Relaxed structures from a DFT study of the reaction Si3H8(g) + H* → Si2H5* + SiH4(g) (exchange with a surface group; the molecule's Si atom gives one of its own H atoms to the leaving group, and takes the surface's) at a surface Si atom that is rebonded to a step on H-covered Si(001)-2×1 with rebonded SB steps

They can include metastable forms and reference structures, such as a clean host or a free molecule. Learned potentials proposed many of the starting structures, and made any amorphous part.

A slab (H100Si207), relaxed in r2SCAN+rVV10 with the first 128 atoms held:
307
Lattice="15.3748 0 0 0 30.7495 0 0 0 27.5" pbc="T T F"
H 1.922 0.789 6
H 5.766 0.789 6
H 9.609 0.789 6
H 13.453 0.789 6
H 1.922 3.055 6
H 5.766 3.055 6
H 9.609 3.055 6
H 13.453 3.055 6
H 1.922 4.633 6
H 5.766 4.633 6
H 9.609 4.633 6
H 13.453 4.633 6
H 1.922 6.899 6
H 5.766 6.899 6
H 9.609 6.899 6
H 13.453 6.899 6
H 1.922 8.476 6
H 5.766 8.476 6
H 9.609 8.476 6
H 13.453 8.476 6
H 1.922 10.742 6
H 5.766 10.742 6
H 9.609 10.742 6
H 13.453 10.742 6
H 1.922 12.32 6
H 5.766 12.32 6
H 9.609 12.32 6
H 13.453 12.32 6
H 1.922 14.586 6
H 5.766 14.586 6
H 9.609 14.586 6
H 13.453 14.586 6
H 1.922 16.164 6
H 5.766 16.164 6
H 9.609 16.164 6
H 13.453 16.164 6
H 1.922 18.43 6
H 5.766 18.43 6
H 9.609 18.43 6
H 13.453 18.43 6
H 1.922 20.007 6
H 5.766 20.007 6
H 9.609 20.007 6
H 13.453 20.007 6
H 1.922 22.273 6
H 5.766 22.273 6
H 9.609 22.273 6
H 13.453 22.273 6
H 1.922 23.851 6
H 5.766 23.851 6
H 9.609 23.851 6
H 13.453 23.851 6
H 1.922 26.117 6
H 5.766 26.117 6
H 9.609 26.117 6
H 13.453 26.117 6
H 1.922 27.695 6
H 5.766 27.695 6
H 9.609 27.695 6
H 13.453 27.695 6
H 1.922 29.961 6
H 5.766 29.961 6
H 9.609 29.961 6
H 13.453 29.961 6
Si 1.922 1.922 6.968
Si 5.766 1.922 6.968
Si 9.609 1.922 6.968
Si 13.453 1.922 6.968
Si 1.922 5.766 6.968
Si 5.766 5.766 6.968
Si 9.609 5.766 6.968
Si 13.453 5.766 6.968
Si 1.922 9.609 6.968
Si 5.766 9.609 6.968
Si 9.609 9.609 6.968
Si 13.453 9.609 6.968
Si 1.922 13.453 6.968
Si 5.766 13.453 6.968
Si 9.609 13.453 6.968
Si 13.453 13.453 6.968
Si 1.922 17.297 6.968
Si 5.766 17.297 6.968
Si 9.609 17.297 6.968
Si 13.453 17.297 6.968
Si 1.922 21.14 6.968
Si 5.766 21.14 6.968
Si 9.609 21.14 6.968
Si 13.453 21.14 6.968
Si 1.922 24.984 6.968
Si 5.766 24.984 6.968
Si 9.609 24.984 6.968
Si 13.453 24.984 6.968
Si 1.922 28.828 6.968
Si 5.766 28.828 6.968
Si 9.609 28.828 6.968
Si 13.453 28.828 6.968
Si 0 1.922 8.327
Si 3.844 1.922 8.327
Si 7.687 1.922 8.327
Si 11.531 1.922 8.327
Si 0 5.766 8.327
Si 3.844 5.766 8.327
Si 7.687 5.766 8.327
Si 11.531 5.766 8.327
Si 0 9.609 8.327
Si 3.844 9.609 8.327
Si 7.687 9.609 8.327
Si 11.531 9.609 8.327
Si 0 13.453 8.327
Si 3.844 13.453 8.327
Si 7.687 13.453 8.327
Si 11.531 13.453 8.327
Si 0 17.297 8.327
Si 3.844 17.297 8.327
Si 7.687 17.297 8.327
Si 11.531 17.297 8.327
Si 0 21.14 8.327
Si 3.844 21.14 8.327
Si 7.687 21.14 8.327
Si 11.531 21.14 8.327
Si 0 24.984 8.327
Si 3.844 24.984 8.327
Si 7.687 24.984 8.327
Si 11.531 24.984 8.327
Si 0 28.828 8.327
Si 3.844 28.828 8.327
Si 7.687 28.828 8.327
Si 11.531 28.828 8.327
Si 0 3.843 9.627
Si 3.844 3.844 9.63
Si 7.687 3.845 9.632
Si 11.53 3.844 9.63
Si 3.863 11.526 9.615
Si 7.668 11.526 9.615
Si 11.551 11.526 9.615
Si 15.355 11.526 9.616
Si 3.863 26.91 9.615
Si 7.668 26.911 9.615
Si 11.551 26.91 9.615
Si 15.355 26.91 9.615
Si 3.868 15.381 9.668
Si 7.662 15.381 9.668
Si 11.556 15.381 9.668
Si 15.35 15.381 9.668
Si 3.876 19.218 9.711
Si 7.654 19.218 9.71
Si 11.564 19.218 9.711
Si 15.342 19.218 9.711
Si 3.869 23.056 9.669
Si 7.662 23.057 9.669
Si 11.556 23.056 9.669
Si 15.35 23.056 9.669
Si 3.847 7.718 9.795
Si 7.685 7.717 9.797
Si 11.532 7.718 9.795
Si 15.373 7.719 9.794
Si 3.845 30.719 9.794
Si 7.685 30.719 9.794
Si 11.533 30.719 9.794
Si 15.373 30.719 9.794
Si 1.921 3.841 10.941
Si 5.765 3.847 10.949
Si 9.609 3.847 10.948
Si 13.453 3.842 10.941
Si 1.922 11.496 10.869
Si 9.61 11.497 10.868
Si 1.922 26.939 10.869
Si 9.609 26.94 10.869
Si 5.765 11.58 10.956
Si 13.453 11.58 10.958
Si 1.922 15.381 10.952
Si 9.609 15.383 10.951
Si 1.922 19.218 11.006
Si 9.609 19.219 11.006
Si 1.922 23.056 10.953
Si 9.609 23.056 10.953
Si 5.766 26.857 10.957
Si 13.453 26.857 10.957
Si 5.765 15.43 11.072
Si 13.453 15.428 11.072
Si 5.765 23.009 11.073
Si 13.453 23.009 11.073
Si 1.922 7.758 11.233
Si 5.765 7.777 11.249
Si 9.609 7.757 11.238
Si 13.453 7.779 11.245
Si 5.765 19.219 11.174
Si 13.453 19.218 11.174
Si 1.921 30.678 11.233
Si 5.765 30.658 11.244
Si 9.609 30.678 11.233
Si 13.453 30.658 11.244
Si 1.921 13.394 12.16
Si 9.61 13.395 12.157
Si 1.922 25.043 12.16
Si 9.609 25.044 12.161
Si 5.765 13.472 12.335
Si 13.454 13.471 12.337
Si 1.922 17.269 12.304
Si 9.609 17.27 12.304
Si 1.922 21.168 12.304
Si 9.609 21.168 12.303
Si 5.765 24.967 12.338
Si 13.453 24.966 12.338
Si 1.92 2.008 12.426
Si 5.764 2.001 12.425
Si 9.61 2.008 12.427
Si 13.454 2.002 12.424
Si 1.919 5.675 12.421
Si 5.763 5.686 12.438
Si 9.612 5.679 12.438
Si 13.455 5.682 12.42
Si 1.922 9.848 12.527
Si 9.611 9.849 12.525
Si 1.922 28.587 12.525
Si 9.609 28.588 12.524
Si 5.763 9.88 12.558
Si 13.452 9.88 12.561
Si 5.765 17.273 12.556
Si 13.453 17.272 12.556
Si 5.766 21.165 12.556
Si 13.453 21.164 12.556
Si 5.766 28.557 12.558
Si 13.453 28.557 12.559
Si 3.843 2.634 13.64
Si 7.686 2.631 13.64
Si 11.535 2.635 13.64
Si 15.373 2.637 13.64
Si 3.836 5.044 13.639
Si 7.686 5.04 13.642
Si 11.541 5.044 13.639
Si 15.373 5.048 13.639
Si 0.063 13.134 13.567
Si 3.781 13.136 13.565
Si 7.75 13.137 13.562
Si 11.468 13.136 13.564
Si 0.063 25.303 13.566
Si 3.781 25.303 13.566
Si 7.75 25.304 13.567
Si 11.468 25.303 13.567
Si 0.024 10.635 13.738
Si 3.821 10.639 13.736
Si 7.711 10.642 13.723
Si 11.507 10.64 13.736
Si 0.024 27.802 13.736
Si 3.82 27.802 13.736
Si 7.711 27.802 13.735
Si 11.507 27.802 13.736
Si 0.116 17.181 13.804
Si 3.728 17.181 13.804
Si 7.803 17.181 13.804
Si 11.415 17.181 13.804
Si 0.116 21.256 13.804
Si 3.727 21.256 13.804
Si 7.803 21.257 13.803
Si 11.415 21.256 13.803
Si 0.712 15.067 14.901
Si 3.133 15.067 14.9
Si 8.399 15.067 14.899
Si 10.819 15.067 14.9
Si 0.712 23.37 14.9
Si 3.132 23.37 14.9
Si 8.399 23.37 14.9
Si 10.82 23.37 14.9
H -0.001 2.111 15.037
H 3.841 2.109 15.038
H 7.687 2.107 15.039
H 11.535 2.109 15.038
H 7.689 5.548 15.046
H 0 5.576 15.036
H 3.805 5.563 15.038
H 11.567 5.565 15.038
Si 0.715 19.219 14.98
Si 3.129 19.219 14.98
Si 8.402 19.219 14.98
Si 10.817 19.219 14.981
H 5.821 7.79 15.058
H 9.536 7.791 15.071
H 0.039 10.144 15.147
H 3.807 10.153 15.148
H 7.727 10.156 15.134
H 11.49 10.156 15.148
H 0.04 28.293 15.146
H 3.804 28.293 15.145
H 7.727 28.293 15.145
H 11.491 28.293 15.145
H 0.227 15.067 16.313
H 3.619 15.066 16.313
H 7.912 15.065 16.312
H 11.305 15.066 16.312
H 0.226 23.37 16.313
H 3.618 23.37 16.313
H 7.914 23.37 16.313
H 11.305 23.369 16.313
H 0.22 19.219 16.39
H 3.624 19.219 16.39
H 7.908 19.218 16.39
H 11.311 19.218 16.39
Si 5.761 7.572 16.531
Si 9.592 7.592 16.547
H 5.702 6.11 16.786
H 9.678 6.135 16.821
H 4.515 8.195 17.048
H 10.823 8.246 17.063
Si 7.667 8.429 17.581
H 7.658 9.915 17.585
H 7.664 7.972 18.999

A slab (H100Si207), relaxed in r2SCAN+rVV10 with the first 128 atoms held:
307
Lattice="15.3748 0 0 0 30.7495 0 0 0 27.5" pbc="T T F"
H 1.922 0.789 6
H 5.766 0.789 6
H 9.609 0.789 6
H 13.453 0.789 6
H 1.922 3.055 6
H 5.766 3.055 6
H 9.609 3.055 6
H 13.453 3.055 6
H 1.922 4.633 6
H 5.766 4.633 6
H 9.609 4.633 6
H 13.453 4.633 6
H 1.922 6.899 6
H 5.766 6.899 6
H 9.609 6.899 6
H 13.453 6.899 6
H 1.922 8.476 6
H 5.766 8.476 6
H 9.609 8.476 6
H 13.453 8.476 6
H 1.922 10.742 6
H 5.766 10.742 6
H 9.609 10.742 6
H 13.453 10.742 6
H 1.922 12.32 6
H 5.766 12.32 6
H 9.609 12.32 6
H 13.453 12.32 6
H 1.922 14.586 6
H 5.766 14.586 6
H 9.609 14.586 6
H 13.453 14.586 6
H 1.922 16.164 6
H 5.766 16.164 6
H 9.609 16.164 6
H 13.453 16.164 6
H 1.922 18.43 6
H 5.766 18.43 6
H 9.609 18.43 6
H 13.453 18.43 6
H 1.922 20.007 6
H 5.766 20.007 6
H 9.609 20.007 6
H 13.453 20.007 6
H 1.922 22.273 6
H 5.766 22.273 6
H 9.609 22.273 6
H 13.453 22.273 6
H 1.922 23.851 6
H 5.766 23.851 6
H 9.609 23.851 6
H 13.453 23.851 6
H 1.922 26.117 6
H 5.766 26.117 6
H 9.609 26.117 6
H 13.453 26.117 6
H 1.922 27.695 6
H 5.766 27.695 6
H 9.609 27.695 6
H 13.453 27.695 6
H 1.922 29.961 6
H 5.766 29.961 6
H 9.609 29.961 6
H 13.453 29.961 6
Si 1.922 1.922 6.968
Si 5.766 1.922 6.968
Si 9.609 1.922 6.968
Si 13.453 1.922 6.968
Si 1.922 5.766 6.968
Si 5.766 5.766 6.968
Si 9.609 5.766 6.968
Si 13.453 5.766 6.968
Si 1.922 9.609 6.968
Si 5.766 9.609 6.968
Si 9.609 9.609 6.968
Si 13.453 9.609 6.968
Si 1.922 13.453 6.968
Si 5.766 13.453 6.968
Si 9.609 13.453 6.968
Si 13.453 13.453 6.968
Si 1.922 17.297 6.968
Si 5.766 17.297 6.968
Si 9.609 17.297 6.968
Si 13.453 17.297 6.968
Si 1.922 21.14 6.968
Si 5.766 21.14 6.968
Si 9.609 21.14 6.968
Si 13.453 21.14 6.968
Si 1.922 24.984 6.968
Si 5.766 24.984 6.968
Si 9.609 24.984 6.968
Si 13.453 24.984 6.968
Si 1.922 28.828 6.968
Si 5.766 28.828 6.968
Si 9.609 28.828 6.968
Si 13.453 28.828 6.968
Si 0 1.922 8.327
Si 3.844 1.922 8.327
Si 7.687 1.922 8.327
Si 11.531 1.922 8.327
Si 0 5.766 8.327
Si 3.844 5.766 8.327
Si 7.687 5.766 8.327
Si 11.531 5.766 8.327
Si 0 9.609 8.327
Si 3.844 9.609 8.327
Si 7.687 9.609 8.327
Si 11.531 9.609 8.327
Si 0 13.453 8.327
Si 3.844 13.453 8.327
Si 7.687 13.453 8.327
Si 11.531 13.453 8.327
Si 0 17.297 8.327
Si 3.844 17.297 8.327
Si 7.687 17.297 8.327
Si 11.531 17.297 8.327
Si 0 21.14 8.327
Si 3.844 21.14 8.327
Si 7.687 21.14 8.327
Si 11.531 21.14 8.327
Si 0 24.984 8.327
Si 3.844 24.984 8.327
Si 7.687 24.984 8.327
Si 11.531 24.984 8.327
Si 0 28.828 8.327
Si 3.844 28.828 8.327
Si 7.687 28.828 8.327
Si 11.531 28.828 8.327
Si 0 3.844 9.63
Si 3.844 3.844 9.63
Si 7.688 3.844 9.63
Si 11.531 3.844 9.63
Si 3.862 11.526 9.614
Si 7.668 11.526 9.616
Si 11.552 11.526 9.615
Si 15.355 11.526 9.616
Si 3.863 26.911 9.616
Si 7.668 26.911 9.616
Si 11.551 26.911 9.616
Si 15.355 26.911 9.616
Si 3.867 15.381 9.668
Si 7.663 15.38 9.669
Si 11.557 15.381 9.668
Si 15.35 15.38 9.669
Si 3.876 19.218 9.711
Si 7.655 19.218 9.711
Si 11.564 19.218 9.711
Si 15.341 19.218 9.711
Si 3.868 23.056 9.669
Si 7.663 23.056 9.669
Si 11.556 23.056 9.669
Si 15.35 23.056 9.669
Si 3.845 7.718 9.794
Si 7.686 7.718 9.794
Si 11.533 7.718 9.794
Si 15.373 7.718 9.794
Si 3.846 30.719 9.795
Si 7.685 30.719 9.795
Si 11.533 30.719 9.795
Si 15.373 30.719 9.795
Si 1.922 3.844 10.944
Si 5.766 3.844 10.945
Si 9.609 3.844 10.944
Si 13.453 3.844 10.944
Si 1.922 11.497 10.87
Si 9.612 11.495 10.868
Si 1.922 26.94 10.869
Si 9.609 26.94 10.869
Si 5.763 11.58 10.955
Si 13.453 11.58 10.958
Si 1.921 15.381 10.953
Si 9.611 15.383 10.952
Si 1.922 19.218 11.007
Si 9.609 19.217 11.007
Si 1.922 23.056 10.953
Si 9.609 23.056 10.953
Si 5.766 26.857 10.958
Si 13.453 26.857 10.958
Si 5.764 15.43 11.071
Si 13.453 15.428 11.073
Si 5.765 23.009 11.073
Si 13.453 23.008 11.073
Si 1.922 7.758 11.235
Si 5.765 7.777 11.244
Si 9.61 7.757 11.234
Si 13.453 7.777 11.245
Si 5.765 19.219 11.174
Si 13.452 19.217 11.175
Si 1.922 30.679 11.234
Si 5.766 30.659 11.245
Si 9.609 30.679 11.234
Si 13.453 30.659 11.245
Si 1.923 13.394 12.162
Si 9.614 13.394 12.157
Si 1.922 25.043 12.161
Si 9.609 25.043 12.161
Si 5.761 13.472 12.333
Si 13.453 13.471 12.339
Si 1.922 17.268 12.305
Si 9.609 17.268 12.306
Si 1.922 21.167 12.304
Si 9.609 21.167 12.304
Si 5.766 24.966 12.338
Si 13.453 24.966 12.338
Si 1.922 2.01 12.428
Si 5.766 2.004 12.427
Si 9.609 2.01 12.429
Si 13.453 2.003 12.426
Si 1.922 5.678 12.428
Si 5.765 5.684 12.426
Si 9.61 5.678 12.429
Si 13.453 5.684 12.426
Si 1.923 9.849 12.527
Si 9.612 9.847 12.526
Si 1.922 28.588 12.525
Si 9.609 28.588 12.525
Si 5.761 9.878 12.556
Si 13.453 9.878 12.559
Si 5.765 17.273 12.556
Si 13.451 17.271 12.558
Si 5.765 21.165 12.556
Si 13.453 21.164 12.556
Si 5.765 28.557 12.559
Si 13.453 28.557 12.559
Si -0.001 2.638 13.642
Si 3.845 2.638 13.642
Si 7.686 2.639 13.642
Si 11.533 2.638 13.642
Si -0.001 5.049 13.642
Si 3.845 5.049 13.642
Si 7.686 5.05 13.642
Si 11.533 5.049 13.642
Si 0.063 13.134 13.568
Si 3.782 13.133 13.569
Si 7.748 13.138 13.55
Si 11.47 13.134 13.568
Si 0.062 25.303 13.567
Si 3.781 25.303 13.567
Si 7.75 25.303 13.567
Si 11.469 25.303 13.567
Si 0.024 10.635 13.737
Si 3.821 10.636 13.739
Si 7.708 10.644 13.715
Si 11.509 10.637 13.737
Si 0.024 27.801 13.736
Si 3.82 27.802 13.736
Si 7.711 27.802 13.736
Si 11.507 27.801 13.736
Si 0.115 17.18 13.805
Si 3.728 17.18 13.805
Si 7.801 17.182 13.806
Si 11.414 17.178 13.808
Si 0.115 21.256 13.804
Si 3.728 21.256 13.804
Si 7.803 21.257 13.804
Si 11.415 21.255 13.804
Si 0.713 15.067 14.902
Si 3.135 15.066 14.903
Si 8.393 15.063 14.893
Si 10.815 15.064 14.904
Si 0.711 23.369 14.9
Si 3.132 23.369 14.9
Si 8.399 23.37 14.901
Si 10.819 23.369 14.9
H -0.001 2.112 15.039
H 3.844 2.112 15.039
H 7.687 2.113 15.04
H 11.532 2.112 15.04
H 0 5.575 15.039
H 3.844 5.576 15.039
H 7.687 5.576 15.04
H 11.533 5.575 15.04
Si 0.714 19.218 14.981
Si 3.129 19.218 14.981
Si 8.401 19.22 14.982
Si 10.816 19.218 14.982
H 0.04 10.143 15.146
H 3.805 10.144 15.149
H 11.497 10.147 15.148
H 7.719 10.164 15.131
H 0.04 28.293 15.146
H 3.804 28.293 15.146
H 7.727 28.293 15.146
H 11.492 28.293 15.146
H 9.497 12.314 16.012
H 6.058 12.549 16.1
H 7.901 15.038 16.306
H 0.228 15.067 16.315
H 3.621 15.064 16.316
H 11.293 15.055 16.32
H 0.227 23.369 16.314
H 3.616 23.369 16.314
H 7.915 23.369 16.314
H 11.304 23.369 16.314
H 0.221 19.219 16.391
H 3.622 19.219 16.391
H 7.908 19.22 16.392
H 11.309 19.219 16.392
H 9.362 8.808 16.907
Si 6.606 11.908 17.328
Si 8.957 11.922 17.348
H 6.104 10.511 17.382
Si 9.784 9.811 17.917
H 11.267 9.815 18.001
H 9.443 12.932 18.328
H 6.085 12.64 18.512
H 9.234 9.41 19.239

A slab (H96Si206), relaxed in r2SCAN+rVV10 with the first 128 atoms held:
302
Lattice="15.3748 0 0 0 30.7495 0 0 0 27.5" pbc="T T F"
H 1.922 0.789 6
H 5.766 0.789 6
H 9.609 0.789 6
H 13.453 0.789 6
H 1.922 3.055 6
H 5.766 3.055 6
H 9.609 3.055 6
H 13.453 3.055 6
H 1.922 4.633 6
H 5.766 4.633 6
H 9.609 4.633 6
H 13.453 4.633 6
H 1.922 6.899 6
H 5.766 6.899 6
H 9.609 6.899 6
H 13.453 6.899 6
H 1.922 8.476 6
H 5.766 8.476 6
H 9.609 8.476 6
H 13.453 8.476 6
H 1.922 10.742 6
H 5.766 10.742 6
H 9.609 10.742 6
H 13.453 10.742 6
H 1.922 12.32 6
H 5.766 12.32 6
H 9.609 12.32 6
H 13.453 12.32 6
H 1.922 14.586 6
H 5.766 14.586 6
H 9.609 14.586 6
H 13.453 14.586 6
H 1.922 16.164 6
H 5.766 16.164 6
H 9.609 16.164 6
H 13.453 16.164 6
H 1.922 18.43 6
H 5.766 18.43 6
H 9.609 18.43 6
H 13.453 18.43 6
H 1.922 20.007 6
H 5.766 20.007 6
H 9.609 20.007 6
H 13.453 20.007 6
H 1.922 22.273 6
H 5.766 22.273 6
H 9.609 22.273 6
H 13.453 22.273 6
H 1.922 23.851 6
H 5.766 23.851 6
H 9.609 23.851 6
H 13.453 23.851 6
H 1.922 26.117 6
H 5.766 26.117 6
H 9.609 26.117 6
H 13.453 26.117 6
H 1.922 27.695 6
H 5.766 27.695 6
H 9.609 27.695 6
H 13.453 27.695 6
H 1.922 29.961 6
H 5.766 29.961 6
H 9.609 29.961 6
H 13.453 29.961 6
Si 1.922 1.922 6.968
Si 5.766 1.922 6.968
Si 9.609 1.922 6.968
Si 13.453 1.922 6.968
Si 1.922 5.766 6.968
Si 5.766 5.766 6.968
Si 9.609 5.766 6.968
Si 13.453 5.766 6.968
Si 1.922 9.609 6.968
Si 5.766 9.609 6.968
Si 9.609 9.609 6.968
Si 13.453 9.609 6.968
Si 1.922 13.453 6.968
Si 5.766 13.453 6.968
Si 9.609 13.453 6.968
Si 13.453 13.453 6.968
Si 1.922 17.297 6.968
Si 5.766 17.297 6.968
Si 9.609 17.297 6.968
Si 13.453 17.297 6.968
Si 1.922 21.14 6.968
Si 5.766 21.14 6.968
Si 9.609 21.14 6.968
Si 13.453 21.14 6.968
Si 1.922 24.984 6.968
Si 5.766 24.984 6.968
Si 9.609 24.984 6.968
Si 13.453 24.984 6.968
Si 1.922 28.828 6.968
Si 5.766 28.828 6.968
Si 9.609 28.828 6.968
Si 13.453 28.828 6.968
Si 0 1.922 8.327
Si 3.844 1.922 8.327
Si 7.687 1.922 8.327
Si 11.531 1.922 8.327
Si 0 5.766 8.327
Si 3.844 5.766 8.327
Si 7.687 5.766 8.327
Si 11.531 5.766 8.327
Si 0 9.609 8.327
Si 3.844 9.609 8.327
Si 7.687 9.609 8.327
Si 11.531 9.609 8.327
Si 0 13.453 8.327
Si 3.844 13.453 8.327
Si 7.687 13.453 8.327
Si 11.531 13.453 8.327
Si 0 17.297 8.327
Si 3.844 17.297 8.327
Si 7.687 17.297 8.327
Si 11.531 17.297 8.327
Si 0 21.14 8.327
Si 3.844 21.14 8.327
Si 7.687 21.14 8.327
Si 11.531 21.14 8.327
Si 0 24.984 8.327
Si 3.844 24.984 8.327
Si 7.687 24.984 8.327
Si 11.531 24.984 8.327
Si 0 28.828 8.327
Si 3.844 28.828 8.327
Si 7.687 28.828 8.327
Si 11.531 28.828 8.327
Si 0 3.844 9.63
Si 3.843 3.844 9.63
Si 7.688 3.844 9.63
Si 11.53 3.844 9.63
Si 3.863 11.526 9.615
Si 7.668 11.527 9.615
Si 11.554 11.527 9.613
Si 15.356 11.526 9.616
Si 3.863 26.91 9.615
Si 7.668 26.911 9.615
Si 11.551 26.911 9.616
Si 15.355 26.911 9.616
Si 3.869 15.38 9.669
Si 7.663 15.38 9.669
Si 11.556 15.38 9.669
Si 15.35 15.38 9.669
Si 3.876 19.218 9.711
Si 7.655 19.218 9.711
Si 11.564 19.218 9.711
Si 15.342 19.218 9.711
Si 3.869 23.056 9.669
Si 7.663 23.057 9.669
Si 11.556 23.056 9.669
Si 15.35 23.056 9.669
Si 3.845 7.718 9.794
Si 7.685 7.718 9.794
Si 11.532 7.718 9.795
Si 15.373 7.718 9.794
Si 3.846 30.719 9.795
Si 7.686 30.719 9.794
Si 11.533 30.719 9.795
Si 15.373 30.719 9.795
Si 1.922 3.843 10.944
Si 5.766 3.843 10.945
Si 9.609 3.845 10.945
Si 13.453 3.844 10.945
Si 1.922 11.497 10.869
Si 9.613 11.502 10.863
Si 1.922 26.94 10.869
Si 9.609 26.94 10.869
Si 5.765 11.578 10.957
Si 13.454 11.58 10.958
Si 1.922 15.38 10.953
Si 9.61 15.381 10.955
Si 1.922 19.218 11.006
Si 9.609 19.218 11.006
Si 1.922 23.055 10.953
Si 9.609 23.056 10.953
Si 5.766 26.857 10.958
Si 13.453 26.857 10.958
Si 5.766 15.427 11.072
Si 13.453 15.428 11.073
Si 5.765 23.008 11.073
Si 13.453 23.008 11.073
Si 1.921 7.757 11.234
Si 5.765 7.775 11.243
Si 9.608 7.759 11.235
Si 13.453 7.777 11.244
Si 5.766 19.218 11.174
Si 13.453 19.218 11.174
Si 1.922 30.679 11.234
Si 5.766 30.659 11.245
Si 9.609 30.68 11.234
Si 13.453 30.659 11.245
Si 1.922 13.393 12.162
Si 9.612 13.392 12.163
Si 1.922 25.043 12.161
Si 9.609 25.043 12.161
Si 5.763 13.469 12.337
Si 13.453 13.47 12.338
Si 1.922 17.268 12.304
Si 9.61 17.269 12.305
Si 1.922 21.167 12.304
Si 9.609 21.167 12.304
Si 5.765 24.966 12.338
Si 13.453 24.966 12.338
Si 1.922 2.01 12.429
Si 5.765 2.003 12.427
Si 9.609 2.011 12.429
Si 13.452 2.004 12.427
Si 1.922 5.678 12.428
Si 5.765 5.683 12.427
Si 9.608 5.679 12.431
Si 13.452 5.684 12.426
Si 1.922 9.848 12.525
Si 9.607 9.856 12.514
Si 1.922 28.588 12.525
Si 9.609 28.588 12.525
Si 5.764 9.875 12.556
Si 13.453 9.877 12.558
Si 5.766 17.271 12.556
Si 13.452 17.271 12.557
Si 5.766 21.164 12.556
Si 13.453 21.164 12.556
Si 5.765 28.557 12.559
Si 13.453 28.557 12.559
Si 3.845 2.638 13.642
Si 7.685 2.639 13.642
Si 11.532 2.639 13.642
Si 15.373 2.638 13.642
Si 3.845 5.049 13.642
Si 7.685 5.05 13.644
Si 15.373 5.049 13.642
Si 11.532 5.05 13.643
Si 0.062 13.133 13.567
Si 3.781 13.131 13.568
Si 7.747 13.132 13.564
Si 11.471 13.131 13.57
Si 0.062 25.303 13.567
Si 3.781 25.303 13.567
Si 7.75 25.303 13.567
Si 11.469 25.303 13.567
Si 0.023 10.634 13.736
Si 3.821 10.631 13.737
Si 7.708 10.624 13.743
Si 11.507 10.633 13.732
Si 0.023 27.802 13.736
Si 3.82 27.801 13.736
Si 7.711 27.802 13.737
Si 11.507 27.801 13.736
Si 0.116 17.18 13.804
Si 3.729 17.18 13.804
Si 7.804 17.179 13.804
Si 11.415 17.178 13.806
Si 0.116 21.256 13.804
Si 3.728 21.255 13.804
Si 7.803 21.255 13.804
Si 11.415 21.255 13.804
Si 0.712 15.066 14.901
Si 3.133 15.066 14.901
Si 8.398 15.065 14.901
Si 10.819 15.064 14.904
Si 0.712 23.369 14.9
Si 3.132 23.369 14.9
Si 8.399 23.369 14.9
Si 10.819 23.369 14.9
H -0.001 2.112 15.04
H 3.844 2.112 15.039
H 7.686 2.112 15.04
H 11.531 2.113 15.04
H -0.001 5.575 15.039
H 3.844 5.576 15.04
H 7.684 5.575 15.042
H 11.533 5.577 15.04
Si 0.715 19.218 14.98
Si 3.129 19.217 14.98
Si 8.402 19.218 14.98
Si 10.816 19.217 14.981
H 0.038 10.142 15.146
H 3.802 10.139 15.147
H 11.491 10.137 15.141
H 0.039 28.293 15.146
H 3.804 28.293 15.146
H 7.726 28.293 15.146
H 11.491 28.293 15.146
H 8.681 8.566 15.939
Si 7.9 9.835 15.94
H 9.934 12.236 16.335
H 0.228 15.067 16.314
H 3.617 15.066 16.314
H 7.91 15.067 16.313
H 11.304 15.063 16.317
H 0.227 23.369 16.313
H 3.616 23.369 16.314
H 7.914 23.369 16.313
H 11.304 23.369 16.313
H 0.222 19.218 16.391
H 3.622 19.217 16.391
H 7.908 19.218 16.391
H 11.309 19.218 16.391
H 6.566 9.554 16.539
Si 8.973 11.493 17.198
H 7.957 12.463 17.682
H 9.714 10.944 18.363
